Relaxed surfaces of InSi17Ta36C18 (P-6m2)

Miller indices refer to the conventional cell with roughly a = 9.6 Å, c = 12.3 Å. A slab's termination, or an adsorbate's site, needn't be the most stable one. Unless it was free, the lattice is the bulk crystal's, which may come from another functional.

A (10-10) slab (36 C, 2 In, 34 Si and 72 Ta atoms), relaxed in r2SCAN with the first 78 atoms held:
144
Lattice="9.6369 0 0 0 12.3666 0 0 0 32.5367" pbc="T T F"
C 1.603 3.072 12.088
C 4.818 3.134 12.062
C 8.034 3.072 12.088
C 4.818 9.233 12.062
C 1.603 9.294 12.088
C 8.034 9.294 12.088
Si 0 0 13.014
Si 3.286 0 13.017
Si 6.351 0 13.017
Ta 0 4.245 13.014
Ta 3.191 4.313 13.005
Ta 6.446 4.313 13.005
Ta 0 8.121 13.014
Ta 3.191 8.053 13.005
Ta 6.446 8.053 13.005
Ta 4.818 2.015 13.888
Si 1.568 6.183 13.919
Si 4.818 6.183 13.906
Si 8.069 6.183 13.919
Ta 4.818 10.351 13.888
Ta 1.628 1.876 13.954
Ta 8.009 1.876 13.954
Ta 1.628 10.49 13.954
Ta 8.009 10.49 13.954
C 0 3.072 14.865
C 3.205 3.14 14.864
C 6.432 3.14 14.864
C 3.205 9.227 14.864
C 6.432 9.227 14.864
C 0 9.294 14.865
In 4.818 0 15.796
Ta 1.588 4.313 15.782
Ta 4.818 4.344 15.796
Ta 8.049 4.313 15.782
Ta 4.818 8.022 15.796
Ta 1.588 8.053 15.782
Ta 8.049 8.053 15.782
Si 1.646 0 15.857
Si 7.991 0 15.857
Ta 0 1.901 16.726
Ta 3.167 2.015 16.75
Ta 6.47 2.015 16.75
Si 0 6.183 16.723
Si 3.182 6.183 16.741
Si 6.455 6.183 16.741
Ta 3.167 10.351 16.75
Ta 6.47 10.351 16.75
Ta 0 10.466 16.726
C 1.585 3.134 17.663
C 4.818 3.14 17.659
C 8.052 3.134 17.663
C 1.585 9.233 17.663
C 4.818 9.227 17.659
C 8.052 9.233 17.663
Si 3.179 0 18.513
Si 6.458 0 18.513
Si 0 0 18.578
Ta 0 4.303 18.578
Ta 3.215 4.313 18.601
Ta 6.422 4.313 18.601
Ta 0 8.064 18.578
Ta 3.215 8.053 18.601
Ta 6.422 8.053 18.601
Ta 1.603 1.901 19.504
Ta 4.818 1.876 19.48
Ta 8.033 1.901 19.504
Si 1.606 6.183 19.505
Si 4.818 6.183 19.549
Si 8.03 6.183 19.505
Ta 1.603 10.466 19.504
Ta 4.818 10.49 19.48
Ta 8.033 10.466 19.504
C 0 3.134 20.408
C 3.215 3.072 20.434
C 6.422 3.072 20.434
C 0 9.233 20.408
C 3.215 9.294 20.434
C 6.422 9.294 20.434
In 0 0 7.008
Si 3.117 0 7.541
Si 6.52 0 7.541
Ta 1.623 1.897 8.528
Ta 8.014 1.897 8.528
Ta 1.623 10.47 8.528
Ta 8.014 10.47 8.528
Ta 4.818 1.779 8.553
Ta 4.818 10.588 8.553
C 3.214 3.114 9.232
C 6.423 3.114 9.232
C 3.214 9.252 9.232
C 6.423 9.252 9.232
C 0 3.123 9.256
C 0 9.244 9.256
Si 1.636 0 10.205
Si 8.001 0 10.205
Ta 4.818 4.191 10.24
Ta 4.818 8.176 10.24
Si 4.818 0 10.308
Ta 1.601 4.204 10.276
Ta 8.036 4.204 10.276
Ta 1.601 8.163 10.276
Ta 8.036 8.163 10.276
Si 0 6.183 11.031
Si 3.221 6.183 10.996
Si 6.416 6.183 10.996
Ta 0 1.825 11.172
Ta 3.215 1.859 11.196
Ta 6.422 1.859 11.196
Ta 0 10.541 11.172
Ta 3.215 10.507 11.196
Ta 6.422 10.507 11.196
Ta 1.614 4.335 21.324
Ta 4.818 4.305 21.329
Ta 8.023 4.335 21.324
Ta 1.614 8.032 21.324
Ta 8.023 8.032 21.324
Ta 4.818 8.062 21.329
Si 1.581 0 21.507
Si 4.818 0 21.51
Si 8.056 0 21.507
Ta 0 2.013 22.242
Si 0 6.183 22.225
Si 3.226 6.183 22.241
Si 6.411 6.183 22.241
Ta 0 10.353 22.242
Ta 3.205 1.977 22.258
Ta 6.432 1.977 22.258
Ta 3.205 10.389 22.258
Ta 6.432 10.389 22.258
C 1.604 3.087 23.272
C 4.818 3.064 23.278
C 8.033 3.087 23.272
C 1.604 9.279 23.272
C 4.818 9.303 23.278
C 8.033 9.279 23.272
Ta 0 4.38 23.977
Ta 3.217 4.355 23.976
Ta 6.42 4.355 23.976
Ta 0 7.986 23.977
Ta 3.217 8.012 23.976
Ta 6.42 8.012 23.976
Si 1.627 6.183 24.999
Si 4.818 6.183 24.992
Si 8.009 6.183 24.999

A (10-11) slab (36 C, 2 In, 34 Si and 72 Ta atoms), relaxed in r2SCAN with the first 51 atoms held:
144
Lattice="9.6369 0 0 4.8185 14.9193 0 0 0 28.6986" pbc="T T F"
C 8.034 10.203 12.029
C 11.24 10.203 12.029
C 4.818 10.268 12.042
Ta 8.009 8.168 12.906
Ta 11.265 8.168 12.906
Ta 4.818 8.32 12.93
Ta 3.167 3.378 13.047
Ta 6.47 3.378 13.047
Si 6.425 13.301 13
Si 9.637 13.277 13.036
Si 12.849 13.301 13
Ta 9.637 3.486 13.092
C 1.585 1.94 13.178
C 4.818 1.937 13.172
C 8.052 1.94 13.178
Ta 3.215 0.438 13.296
Ta 6.422 0.438 13.296
Ta 9.637 0.459 13.283
Si 7.991 5.548 13.435
Si 11.283 5.548 13.435
In 4.818 5.582 13.384
Ta 6.446 10.719 13.483
Ta 9.637 10.657 13.453
Ta 12.828 10.719 13.483
C 9.637 8.649 14.331
C 3.205 8.706 14.368
C 6.432 8.706 14.368
Ta 9.637 6.637 15.218
Ta 3.167 6.719 15.302
Ta 6.47 6.719 15.302
Si 4.818 11.765 15.276
Si 8.069 11.757 15.287
Si 11.205 11.757 15.287
Ta 1.603 1.932 15.394
Ta 8.033 1.932 15.394
Ta 4.818 1.966 15.388
C 3.215 0.441 15.51
C 6.422 0.441 15.51
C 9.637 0.404 15.454
Si 3.179 4.062 15.636
Si 6.458 4.062 15.636
Ta 6.446 13.819 15.575
Ta 12.828 13.819 15.575
Ta 9.637 13.87 15.621
Si 9.637 4.026 15.69
Ta 4.818 9.183 15.814
Ta 8.049 9.165 15.785
Ta 11.225 9.165 15.785
C 4.818 7.142 16.685
C 8.052 7.135 16.684
C 11.222 7.135 16.684
C 7.99 13.282 7.661
C 11.284 13.282 7.661
Si 1.37 1.556 8.216
Si 4.818 1.625 8.16
Si 8.267 1.556 8.216
Si 4.818 8.814 8.376
Si 7.916 8.81 8.36
Si 11.358 8.81 8.36
Ta 8.008 11.407 8.412
Ta 11.266 11.407 8.412
C 4.818 5.109 8.456
Ta 4.818 11.373 8.487
C 8.043 5.185 8.578
C 11.231 5.185 8.578
Ta 3.174 3.647 8.709
Ta 6.463 3.647 8.709
Ta 3.234 6.592 8.7
Ta 6.403 6.592 8.7
Ta 9.637 6.656 8.733
Ta 9.637 13.936 8.742
Ta 9.637 3.716 8.779
Ta 6.472 13.872 8.857
Ta 12.802 13.872 8.857
C 9.637 11.757 9.716
C 6.434 11.793 9.775
C 12.84 11.793 9.775
Ta 3.215 9.724 10.605
Ta 6.422 9.724 10.605
Ta 9.637 9.692 10.588
Ta 4.818 4.949 10.72
Si 8.018 14.839 10.676
Si 11.256 14.839 10.676
Si 4.818 14.851 10.683
C 3.198 3.473 10.849
C 6.439 3.473 10.849
Ta 4.818 1.954 10.936
C 9.637 3.537 10.911
Ta 1.633 5.055 10.898
Ta 8.004 5.055 10.898
Ta 1.584 1.988 10.961
Ta 8.053 1.988 10.961
Si 9.637 7.144 11.134
Si 3.303 7.156 11.114
Si 6.334 7.156 11.114
Ta 8.04 12.243 11.196
Ta 11.234 12.243 11.196
Ta 4.818 12.267 11.199
Ta 4.818 5.078 17.467
Ta 8.017 5.084 17.487
Ta 11.257 5.084 17.487
Ta 9.637 0.343 17.626
Si 6.448 10.166 17.586
Si 9.637 10.189 17.575
Si 12.826 10.166 17.586
Ta 3.184 0.42 17.726
Ta 6.453 0.42 17.726
Ta 4.818 12.231 17.804
Ta 8.039 12.275 17.809
Ta 11.235 12.275 17.809
C 6.43 13.772 17.77
C 9.637 13.823 17.801
C 12.844 13.772 17.77
Si 1.502 2.457 18.037
Si 4.818 2.473 18.011
Si 8.135 2.457 18.037
Ta 3.217 7.623 18.128
Ta 6.42 7.623 18.128
Ta 9.637 7.639 18.104
C 3.225 5.531 18.937
C 6.412 5.531 18.937
C 9.637 5.644 18.885
Ta 9.637 3.702 19.738
Ta 3.229 3.386 19.825
Ta 6.408 3.386 19.825
Ta 6.439 13.58 19.908
Ta 9.637 13.629 19.923
Ta 12.835 13.58 19.908
Ta 6.423 10.671 19.998
Ta 9.637 10.694 19.983
Ta 12.851 10.671 19.998
C 4.818 12.116 20.144
C 8.027 12.135 20.13
C 11.247 12.135 20.13
Ta 4.818 5.859 20.273
Ta 8.034 5.945 20.253
Ta 11.24 5.945 20.253
Si 8.083 8.5 20.328
Si 11.191 8.5 20.328
Si 4.818 8.464 20.378
Si 3.171 0.76 20.47
Si 6.466 0.76 20.47
In 9.637 1.047 20.755
C 4.818 3.951 20.969
